Relaxed structures: amorphous Al54Hf46 oxynitride with 5% N

A learned potential made each cell by melting and quenching, and DFT then relaxed it at 0 K.

A cell of the glass, with its volume free (Al21Hf17N3O61), relaxed in r2SCAN+rVV10:
102
Lattice="10.5764 0 0 0 10.5764 0 0 0 10.5764" pbc="T T T"
Al 4.48 1.288 0.062
Al 9.869 1.458 0.051
Al 1.249 6.635 0.093
O 4.152 5.388 0.223
Al 7.545 7.544 0.201
O 4.448 3.011 0.329
Al 2.898 3.976 0.31
O 9.93 3.398 0.38
O 8.812 6.281 0.406
Hf 4.675 7.302 0.545
O 6.502 9.038 0.519
O 7.13 4.136 0.721
O 2.65 7.482 0.698
O 4.468 0.488 1.56
Al 10.459 9.908 1.648
O 0.642 6.388 1.737
O 6.576 6.754 1.749
O 9.761 1.044 1.79
O 9.208 8.606 1.799
O 2.1 3.722 1.918
Al 7.292 5.168 2.08
Al 9.549 6.815 2.076
Hf 5.78 9.896 2.34
N 4.431 8.226 2.443
Hf 0.12 4.037 2.493
O 1.203 9.211 2.527
O 8.975 5.06 2.556
Hf 2.415 7.701 2.729
O 7.618 0.038 3.051
O 3.709 5.879 3.081
Al 8.801 1.367 3.344
O 6.332 5.024 3.544
Hf 5.398 6.901 3.734
Hf 2.916 4.18 3.759
O 9.482 7.166 3.825
O 10.211 2.596 3.874
O 6.741 8.443 3.865
O 4.554 2.833 3.961
N 0.998 5.003 4.088
Hf 8.779 9.027 4.086
O 4.839 10.298 4.082
O 9.871 0.169 4.235
O 7.564 2.429 4.219
Al 6.141 3.479 4.263
O 2.06 0.015 4.743
Al 0.702 1.196 4.7
O 2.019 2.501 4.681
O 2.618 7.556 4.83
Hf 3.779 1.18 5.006
Al 0.005 6.525 5.125
O 0.152 8.301 5.619
Hf 5.906 9.511 5.615
O 3.639 4.844 5.724
O 9.405 5.281 5.712
O 5.828 1.166 5.827
O 5.276 7.523 5.794
Hf 0.353 3.825 5.862
O 7.955 9.345 5.875
Hf 1.915 9.104 6.046
Al 7.312 2.283 6.064
O 6.305 3.817 6.051
Al 2.709 6.289 6.164
O 1.069 5.817 6.44
O 0.447 1.372 6.469
O 4.041 10.132 6.503
O 8.972 2.979 6.588
O 3.588 2.142 6.831
Al 4.645 3.921 6.958
Hf 8.287 5.042 7.326
O 7.601 6.931 7.4
O 2.965 7.594 7.357
O 7.389 1.331 7.54
O 1.381 3.537 7.565
Al 8.079 8.67 7.563
Hf 9.322 1.109 7.723
O 9.611 9.672 7.766
Hf 5.249 0.881 7.899
Hf 5.343 7.405 7.948
O 4.904 5.391 7.987
N 6.352 9.383 7.955
O 1.738 9.92 7.972
Hf 2.03 1.592 8.169
O 5.223 2.937 8.355
O 9.781 4.862 8.736
Al 2.473 8.532 8.829
O 7.471 4.193 8.929
O 10.573 1.964 9.011
O 3.59 0.744 9.182
Al 0.656 3.834 9.215
O 0.864 7.87 9.448
O 4.131 8.298 9.408
Al 10.177 9.143 9.365
O 8.452 8.557 9.547
O 8.557 0.659 9.727
Al 7.132 10.093 9.713
O 5.985 0.835 9.848
O 2.078 2.738 9.849
Hf 5.63 4.312 9.792
O 6.237 6.73 9.765
O 1.612 5.081 10.079
Al 8.667 4.552 10.255
O 0.233 10.299 10.538

A cell of the glass, with its volume free (Al19Hf17N3O58), relaxed in r2SCAN+rVV10:
97
Lattice="10.5245 0 0 0 10.5245 0 0 0 10.5245" pbc="T T T"
O 0.361 7.915 0.095
Hf 9.892 9.774 0.095
Al 8.027 3.967 0.277
O 0.568 1.88 0.404
O 8.579 8.129 0.434
O 3.035 1.676 0.452
O 3.775 8.869 0.854
O 9.73 4.965 1.042
Hf 6.967 7.343 1.194
O 5.551 1.642 1.444
O 1.541 3.963 1.441
Hf 1.971 7.997 1.398
O 6.392 9.438 1.485
O 1.068 9.791 1.582
Hf 7.376 0.703 1.651
Al 1.934 2.237 1.735
O 7.989 3.025 1.836
O 9.185 10.372 2.09
Al 0.462 4.997 2.338
Al 4.75 8.982 2.333
O 7.584 5.83 2.512
O 1.207 6.527 2.743
Al 0.216 0.074 2.858
O 5.717 7.55 2.889
O 0.716 1.742 2.958
O 3.244 2.216 2.988
Al 4.958 1.47 3.131
Al 8.233 4.249 3.093
O 3.153 8.046 3.206
O 4.254 10.334 3.345
O 6.75 0.875 3.627
O 9.996 4.146 3.574
Al 2.429 6.594 4.121
Al 10.485 2.585 4.257
O 5.195 2.877 4.284
Hf 6.57 6.364 4.281
O 0.867 10.019 4.377
O 2.335 4.847 4.597
O 9.338 1.393 4.774
N 7.521 4.503 4.801
Hf 3.19 2.837 4.883
Hf 2.936 9.621 4.859
Al 7.653 0.907 5.101
O 5.039 5.942 5.444
O 1.195 2.793 5.498
O 7.849 7.149 5.528
O 3.529 0.954 5.682
O 0.071 6.017 5.747
N 2.487 7.602 5.651
O 4.694 9.199 5.908
Hf 6.052 3.56 5.989
Al 1.073 4.577 6.025
O 8.192 10.074 6.058
Hf 10.313 10.435 6.125
O 6.897 1.798 6.44
Hf 8.653 5.382 6.445
Al 0.829 7.447 6.435
O 9.992 8.519 6.394
O 4.135 3.384 6.654
O 9.958 3.929 6.825
Hf 4.373 7.398 6.775
O 1.668 10.006 6.788
Hf 7.919 8.335 7.262
O 2.098 4.829 7.441
Hf 4.598 0.111 7.503
O 6.981 4.576 7.524
O 9.619 1.274 7.611
O 6.256 7.117 7.734
O 6.462 9.715 7.805
Al 2.972 3.343 8.047
Al 10.118 2.838 8.147
O 8.952 6.636 8.05
O 1.322 7.482 8.146
Hf 7.745 0.63 8.338
Al 1.933 9.167 8.317
O 3.959 6.341 8.448
O 3.331 1.53 8.508
N 3.76 9.026 8.463
O 8.93 9.443 8.694
O 5.832 1.272 8.848
O 1.268 2.803 8.75
Al 2.153 6.021 8.874
Hf 5.819 5.413 9.067
O 4.057 4.011 9.316
O 1.1 10.245 9.43
O 9.26 3.414 9.586
O 0.707 5.257 9.614
Al 1.83 1.323 9.7
Al 4.068 7.874 9.895
Hf 9.631 6.484 9.957
Hf 4.814 2.307 10.178
O 6.361 3.69 10.204
O 8.228 0.705 10.322
O 7.675 5.736 10.295
O 2.687 6.838 10.431
O 5.502 6.978 10.431
Al 0.375 3.693 10.519

A cell of the glass, with its volume free (Al19Hf17N3O58), relaxed in r2SCAN+rVV10:
97
Lattice="10.4767 0 0 0 10.4767 0 0 0 10.4767" pbc="T T T"
Al 1.98 4.203 0.173
O 0.427 3.516 0.35
O 8.429 9.575 0.539
Al 3.193 10.004 0.548
N 1.694 5.953 0.82
O 3.232 3.113 0.853
Al 10.369 6.409 0.864
O 4.764 0.61 1.117
O 8.089 2.985 1.191
Al 5.235 6.816 1.231
O 9.037 5.247 1.269
Hf 6.253 9.611 1.275
O 4.318 8.605 1.369
Al 9.794 3.28 1.629
O 6.398 5.355 1.615
O 6.837 7.69 1.689
Al 9.101 0.065 1.816
O 5.581 2.899 1.891
O 2.482 0.159 2.118
O 10.065 1.522 2.054
O 9.774 7.354 2.249
O 7.42 0.487 2.274
Al 7.1 2.182 2.354
Hf 3.793 1.959 2.532
O 4.216 5.939 2.489
Al 2.449 6.181 2.464
Hf 8.012 6.328 2.754
Al 5.414 4.566 2.923
O 2.046 7.804 2.949
O 10.145 9.745 2.943
O 2.014 2.467 3.389
O 9.797 3.748 3.436
Hf 3.539 9.147 3.366
O 5.649 9.161 3.379
Hf 0.928 0.759 3.511
O 1.737 5.15 3.694
Hf 0.228 8.078 4.023
O 4.114 0.584 4.057
O 7.36 2.405 4.111
N 4.568 3.373 4.124
O 6.799 5.103 4.055
O 9.417 6.258 4.428
Al 0.15 4.986 4.489
Al 9.015 2.716 4.642
O 1.747 9.715 4.625
Hf 2.696 3.704 4.911
O 7.185 7.397 5.008
Al 5.79 8.515 4.992
O 10.097 1.364 5.073
Al 5.999 2.837 5.232
O 4.035 8.25 5.165
O 1.251 7.245 5.503
O 9.476 9.148 5.475
Al 4.173 0.866 5.767
O 0.771 4.021 5.841
O 8.626 3.891 5.947
O 2.812 1.99 6.004
Hf 7.306 5.572 6.053
O 5.796 1.381 6.245
Al 8.148 8.386 6.333
O 6.549 9.299 6.377
Al 9.903 0.105 6.474
O 5.989 4.054 6.507
O 3.125 4.782 6.597
Hf 2.366 8.529 6.566
O 3.621 10.248 6.989
O 8.66 6.854 7.162
O 0.991 10.261 7.248
O 8.731 1.266 7.287
O 5.88 6.329 7.448
Hf 9.564 3.179 7.625
Al 1.634 4.37 7.551
Hf 6.901 0.271 7.845
Hf 2.382 1.16 7.916
O 8.577 9.342 7.903
Hf 4.638 4.647 7.974
O 0.053 5.001 8.036
O 1.25 7.464 8.002
O 3.698 7.739 7.967
O 1.052 2.672 8.056
Al 10.183 6.669 8.082
O 3.977 2.661 8.239
Al 5.335 7.586 8.67
O 8.228 3.764 8.81
O 2.614 4.851 9.037
O 6.396 1.36 9.377
N 6.218 9.068 9.374
Hf 2.488 7.132 9.602
Hf 8.132 8.258 9.579
O 3.15 0.755 9.724
O 5.554 4.07 9.707
O 7.302 6.442 9.736
O 9.912 7.129 9.791
Hf 4.73 2.191 10.049
O 4.553 6.674 10.055
Hf 7.407 4.585 10.392
O 2.111 8.836 10.356

A cell of the glass, with its volume free (Al20Hf17N4O58), relaxed in r2SCAN+rVV10:
99
Lattice="10.3854 0 0 0 10.3854 0 0 0 10.3854" pbc="T T T"
O 8.884 1.302 0.011
Hf 4.227 10.306 0.121
O 1.115 0.313 0.166
O 2.873 4.134 0.503
Al 4.59 4.744 0.458
Al 2.651 2.346 0.608
O 6.205 9.801 0.619
Hf 6.259 7.739 0.896
Al 0.276 9.265 0.863
Al 0.031 1.646 1.012
O 7.606 6.11 0.987
O 4.612 6.494 0.958
N 8.809 8.554 0.959
Hf 7.938 0.089 1.349
Hf 7.647 3.922 1.289
Hf 0.794 4.397 1.321
Al 3.228 7.662 1.319
O 1.437 8.057 1.535
O 9.509 3.268 1.601
N 3.76 1.354 1.733
O 6.889 2.078 1.686
O 4.224 9.017 1.832
O 10.003 6.108 1.974
O 10.049 0.204 2.145
O 1.411 2.372 2.072
O 4.966 4.116 2.187
O 6.679 7.783 2.825
Hf 5.334 2.063 2.943
O 1.741 5.005 2.964
Hf 8.271 6.675 3.148
Al 2.56 1.651 3.192
O 7.637 4.676 3.184
N 3.195 7.086 3.195
Hf 1.137 7.039 3.29
O 7.897 0.164 3.375
Hf 3.733 5.101 3.58
O 5.256 0.162 3.777
Hf 3.77 9.071 3.843
Al 9.569 9.919 3.818
O 0.62 8.843 4.034
O 3.437 2.924 4.118
O 2.473 0.271 4.267
O 8.579 8.445 4.516
O 10.044 6.209 4.614
O 6.155 2.552 4.676
O 5.312 5.368 4.804
O 5.26 8.261 4.836
Hf 6.773 9.595 4.799
Hf 7.014 4.162 5.144
O 7.56 6.22 5.129
O 9.99 0.603 5.204
O 0.906 3.369 5.213
Al 10.181 4.661 5.431
O 8.857 3.42 5.465
O 2.797 5.264 5.576
O 2.625 8.279 5.559
Al 5.916 6.864 5.654
Hf 1.307 9.847 5.908
Al 10.184 2.174 5.992
Hf 2.796 3.239 6.179
Al 3.001 6.802 6.432
Hf 8.941 7.121 6.4
O 6.431 0.16 6.486
O 1.613 1.503 6.561
O 7.023 8.067 6.631
O 10.257 8.566 6.762
O 4.673 6.876 6.918
O 4.402 2.447 6.991
O 9.899 5.324 7.049
Al 5.609 1.32 7.531
O 6.565 5.013 7.464
O 9.837 2.577 7.798
O 2.129 9.78 7.841
O 1.82 3.861 7.947
O 2.199 6.786 8
Al 6.46 9.12 8.04
O 10.127 0.278 8.184
O 7.098 2.188 8.216
Al 5.415 6.181 8.317
Al 9.523 9.015 8.396
Al 10.259 4.236 8.536
O 8.772 7.312 8.456
Al 8.632 1.221 8.613
Hf 1.405 1.327 8.619
O 7.949 9.878 8.61
O 5.206 10.332 8.644
Al 7.11 3.898 8.711
Al 1.999 8.343 8.818
Al 2.338 5.217 9.021
O 4.127 5.302 9.116
O 6.076 7.624 9.148
O 3.252 1.506 9.542
O 8.631 4.384 9.511
O 0.372 8.369 9.582
N 0.663 5.458 9.874
O 3.229 8.526 10.049
O 0.881 2.729 10.131
O 6.137 4.081 10.184
Hf 9.368 6.706 10.279

A cell of the glass, with its volume free (Al19Hf17N3O58), relaxed in r2SCAN+rVV10:
97
Lattice="10.4609 0 0 0 10.4609 0 0 0 10.4609" pbc="T T T"
O 5.849 9.708 0.033
O 1.672 4.311 0.128
Al 9.921 0.612 0.216
O 2.61 9.807 0.161
O 6.839 7.274 0.284
Al 6.814 0.657 0.391
Al 2.743 1.096 0.39
O 1.034 1.448 0.415
O 9.574 4.343 0.366
Hf 0.306 5.953 0.495
O 1.759 7.357 0.474
Al 4.269 9.371 0.696
O 9.092 2.087 0.874
O 4.383 4.69 0.904
Hf 8.516 8.28 0.885
Hf 6.322 5.436 0.968
O 10.32 9.523 1.132
Hf 0.557 3.163 1.435
O 4.083 0.698 1.519
Hf 1.646 8.911 1.838
O 9.425 6.8 1.934
O 7.022 1.238 2.018
O 7.326 4.081 2.157
O 2.49 2.845 2.334
O 4.01 8.598 2.278
O 0.736 5.019 2.371
Al 8.314 2.505 2.472
Al 3.769 4.063 2.49
O 7.606 8.772 2.667
O 6.194 6.389 2.87
O 1.682 0.161 3.068
O 10.054 2.507 3.174
O 4.958 2.874 3.183
O 1.258 7.636 3.283
Hf 3.373 1.211 3.384
Hf 5.651 8.343 3.412
Al 6.114 1.539 3.462
Hf 10.062 5.897 3.729
O 4.052 5.216 3.751
O 9.313 0.002 4.117
O 7.523 2.442 4.138
Hf 6.407 4.558 4.093
N 5.081 0.237 4.19
Al 8.543 8.951 4.196
Hf 0.304 1.131 4.575
O 8.45 4.982 4.607
O 9.712 7.709 4.757
Al 1.045 8.117 4.955
O 2.384 1.742 5.124
Al 3.788 6.316 5.08
O 4.737 7.813 5.085
O 7.053 8.867 5.12
O 0.45 5.043 5.421
O 6.203 5.887 5.614
O 2.203 6.957 5.624
O 1.083 9.712 5.643
O 5.952 3.357 5.731
Al 7.67 2.457 5.974
O 9.746 2.196 6.1
Hf 5.422 0.132 6.247
O 3.85 5.222 6.472
N 7.23 0.818 6.615
Hf 9.298 5.04 6.644
Hf 6.469 7.627 6.607
Al 2.692 1.966 6.841
O 8.264 6.696 7.027
Hf 1.902 5.47 7.076
O 1.826 3.402 7.348
O 7.72 3.758 7.312
Hf 5.755 4.754 7.32
O 4.307 1.458 7.36
Al 1.093 9.692 7.43
O 5.345 9.12 7.545
O 1.432 0.968 7.638
O 0.147 6.417 7.618
Al 0.235 2.361 7.691
O 9.841 9.342 7.828
O 2.07 8.493 8.137
O 5.746 6.597 8.203
Al 9.32 7.635 8.167
Hf 8.103 0.08 8.258
O 9.963 3.893 8.253
O 7.552 8.557 8.45
O 4.637 3.894 8.669
O 9.594 1.407 8.889
Al 4.99 2.167 8.916
O 2.74 5.818 8.909
Al 5.912 8.113 9.323
N 6.735 1.72 9.375
Al 2.718 7.553 9.415
Hf 8.401 3.288 9.499
O 7.015 4.646 9.752
O 3.495 2.295 9.886
Al 3.298 4.278 9.861
O 9.541 7.242 9.881
O 4.296 7.913 10.042
O 8.328 10.2 10.419
